Relaxed surfaces of V2GeAs (P21/m)

Miller indices refer to the conventional cell with roughly a = 5.8 Å, b = 3.3 Å, c = 6.3 Å, beta = 90.5°. A slab's termination, or an adsorbate's site, needn't be the most stable one. Unless it was free, the lattice is the bulk crystal's, which may come from another functional.

A (10-1) slab (12 As, 12 Ge and 24 V atoms), relaxed in r2SCAN:
48
Lattice="6.6803 0 0 0.0301 8.7584 0 0 0 26.5825" pbc="T T F"
Ge 2.472 5.757 7.53
Ge 5.812 5.757 7.53
As 0.9 1.461 7.85
As 4.24 1.461 7.85
V 2.641 3.335 8.129
V 5.981 3.335 8.129
V 0.841 7.715 8.142
V 4.181 7.715 8.142
V 2.53 0.911 9.669
V 5.87 0.911 9.669
V 0.8 5.333 9.698
V 4.14 5.333 9.698
As 2.495 7.241 9.971
As 5.835 7.241 9.971
Ge 2.518 3.424 10.601
Ge 5.858 3.424 10.601
Ge 0.87 1.367 11.606
Ge 4.211 1.367 11.606
As 0.897 6.324 12.301
As 4.237 6.324 12.301
V 2.595 8.235 12.432
V 5.935 8.235 12.432
V 0.859 3.891 12.503
V 4.199 3.891 12.503
V 2.548 5.719 14.079
V 5.889 5.719 14.079
V 0.813 1.376 14.15
V 4.153 1.376 14.15
As 2.511 3.286 14.281
As 5.851 3.286 14.281
Ge 2.537 8.243 14.976
Ge 5.877 8.243 14.976
Ge 0.89 6.186 15.981
Ge 4.23 6.186 15.981
As 0.912 2.369 16.611
As 4.252 2.369 16.611
V 2.607 4.277 16.885
V 5.948 4.277 16.885
V 0.878 8.699 16.914
V 4.218 8.699 16.914
V 2.566 1.895 18.44
V 5.907 1.895 18.44
V 0.766 6.275 18.453
V 4.107 6.275 18.453
As 2.508 8.15 18.732
As 5.848 8.15 18.732
Ge 0.936 3.853 19.053
Ge 4.276 3.853 19.053

A (101) slab (12 As, 12 Ge and 24 V atoms), relaxed in r2SCAN:
48
Lattice="6.6803 0 0 0.0371 8.7689 0 0 0 26.4917" pbc="T T F"
As 0.839 7.814 7.28
As 4.179 7.814 7.28
Ge 0.892 2.74 7.882
Ge 4.232 2.74 7.882
V 2.526 0.785 8.003
V 5.866 0.785 8.003
V 0.829 5.363 8.161
V 4.17 5.363 8.161
V 2.573 3.442 9.724
V 5.913 3.442 9.724
V 0.858 7.889 9.751
V 4.198 7.889 9.751
Ge 2.509 5.959 10.082
Ge 5.85 5.959 10.082
As 2.48 0.834 10.434
As 5.82 0.834 10.434
As 0.88 3.142 11.61
As 4.22 3.142 11.61
Ge 0.858 6.779 12.184
Ge 4.198 6.779 12.184
V 0.793 0.564 12.337
V 4.134 0.564 12.337
V 2.527 4.821 12.444
V 5.867 4.821 12.444
V 0.82 3.097 14.047
V 4.16 3.097 14.047
V 2.554 7.354 14.155
V 5.894 7.354 14.155
Ge 2.489 1.139 14.308
Ge 5.829 1.139 14.308
As 2.468 4.776 14.882
As 5.808 4.776 14.882
As 0.867 7.084 16.058
As 4.208 7.084 16.058
Ge 0.838 1.959 16.41
Ge 4.178 1.959 16.41
V 2.489 0.03 16.74
V 5.829 0.03 16.74
V 0.774 4.477 16.768
V 4.114 4.477 16.768
V 2.518 2.555 18.331
V 5.858 2.555 18.331
V 0.821 7.134 18.489
V 4.162 7.134 18.489
Ge 2.455 5.179 18.609
Ge 5.796 5.179 18.609
As 2.508 0.104 19.211
As 5.848 0.104 19.211

A (20-1) slab (16 As, 16 Ge and 32 V atoms), relaxed in r2SCAN:
64
Lattice="6.6803 0 0 0.0638 14.2481 0 0 0 26.4102" pbc="T T F"
As 0.837 0.83 7.642
As 4.172 0.668 7.662
Ge 1.56 10.621 8.665
Ge 5.68 10.91 8.731
V 3.927 2.756 8.817
V 4.012 12.792 8.809
V 0.72 12.962 8.799
V 1.122 2.825 8.925
Ge 2.58 4.696 9.489
V 2.508 0.977 9.617
V 5.851 1.061 9.56
Ge 5.843 3.879 9.794
V 2.692 8.942 10.088
V 6.22 8.954 10.089
As 1.023 7.087 10.401
As 4.359 7.178 10.37
As 5.746 13.151 10.626
As 2.406 13.008 10.683
V 0.651 11.238 11.106
V 4.163 11.198 11.06
Ge 0.836 2.082 11.33
Ge 4.147 2.124 11.306
V 0.94 4.783 11.318
V 4.239 4.858 11.338
V 5.955 7.024 12.255
V 2.646 7.07 12.282
Ge 2.467 9.734 12.418
Ge 5.846 9.648 12.474
V 5.85 0.557 12.642
V 2.526 0.53 12.656
As 2.566 4.801 13.209
As 5.918 4.789 13.198
As 4.215 12.947 13.181
As 0.863 12.958 13.192
V 0.867 2.942 13.748
V 4.191 2.97 13.733
Ge 0.936 8.099 13.916
Ge 4.314 8.014 13.972
V 0.826 10.724 14.135
V 4.135 10.678 14.108
Ge 2.57 1.375 15.083
Ge 5.881 1.417 15.06
V 2.542 12.889 15.052
V 5.841 12.965 15.072
V 2.618 6.55 15.331
V 6.13 6.51 15.284
As 4.375 4.739 15.706
As 1.035 4.597 15.764
As 2.422 10.569 16.02
As 5.757 10.66 15.99
V 0.561 8.793 16.301
V 4.089 8.806 16.302
Ge 0.938 13.869 16.595
V 0.866 2.439 16.83
V 4.209 2.523 16.773
Ge 4.201 13.051 16.901
V 5.595 0.674 17.464
V 2.79 0.743 17.572
V 6.06 4.785 17.591
V 2.769 4.957 17.581
Ge 1.099 6.837 17.659
Ge 5.217 7.124 17.724
As 5.88 2.669 18.748
As 2.545 2.831 18.727

A (011) slab (16 As, 16 Ge and 32 V atoms), relaxed in r2SCAN:
64
Lattice="5.8882 0 0 -0.0197 14.6305 0 0 0 25.3332" pbc="T T F"
As 4.206 0.758 7.114
As 4.196 8.073 7.114
Ge 4.932 4.411 7.7
Ge 4.922 11.727 7.7
V 3.091 6.039 8.147
V 3.081 13.354 8.147
V 5.828 2.188 8.163
V 5.819 9.504 8.163
V 3.11 2.782 8.377
V 3.1 10.097 8.377
V 5.756 6.685 8.47
V 5.746 14 8.47
As 1.747 0.802 9.049
Ge 1.217 4.459 8.966
As 1.737 8.118 9.049
Ge 1.208 11.775 8.966
As 4.131 6.505 10.334
As 4.121 13.82 10.334
Ge 4.779 2.899 10.352
Ge 4.769 10.214 10.352
V 0.061 0.697 10.976
V 0.051 8.012 10.976
V 2.88 4.414 11.104
V 2.87 11.729 11.104
V 2.933 1.338 11.265
V 2.923 8.653 11.265
V -0.003 5.041 11.354
V -0.013 12.357 11.354
Ge 1.093 2.848 12.145
As 1.719 6.592 12.115
Ge 1.083 10.163 12.145
As 1.709 13.908 12.115
Ge 4.789 1.386 13.188
As 4.154 4.957 13.218
Ge 4.78 8.701 13.188
As 4.144 12.272 13.218
V 5.875 6.508 13.979
V 5.865 13.823 13.979
V 2.949 2.896 14.068
V 2.939 10.212 14.068
V 2.993 7.135 14.229
V 2.983 14.451 14.229
V 5.821 3.538 14.357
V 5.811 10.853 14.357
Ge 1.104 1.336 14.981
As 1.742 5.045 14.999
Ge 1.094 8.651 14.981
As 1.732 12.36 14.999
As 4.135 3.432 16.284
As 4.125 10.747 16.284
Ge 4.655 7.09 16.367
Ge 4.645 14.405 16.367
V 0.116 4.865 16.864
V 0.106 12.18 16.864
V 2.772 1.453 16.956
V 2.762 8.768 16.956
V 0.054 2.046 17.17
V 2.782 5.511 17.186
V 0.044 9.361 17.17
V 2.772 12.826 17.186
Ge 0.941 7.138 17.633
Ge 0.931 14.453 17.633
As 1.676 3.476 18.219
As 1.666 10.791 18.219
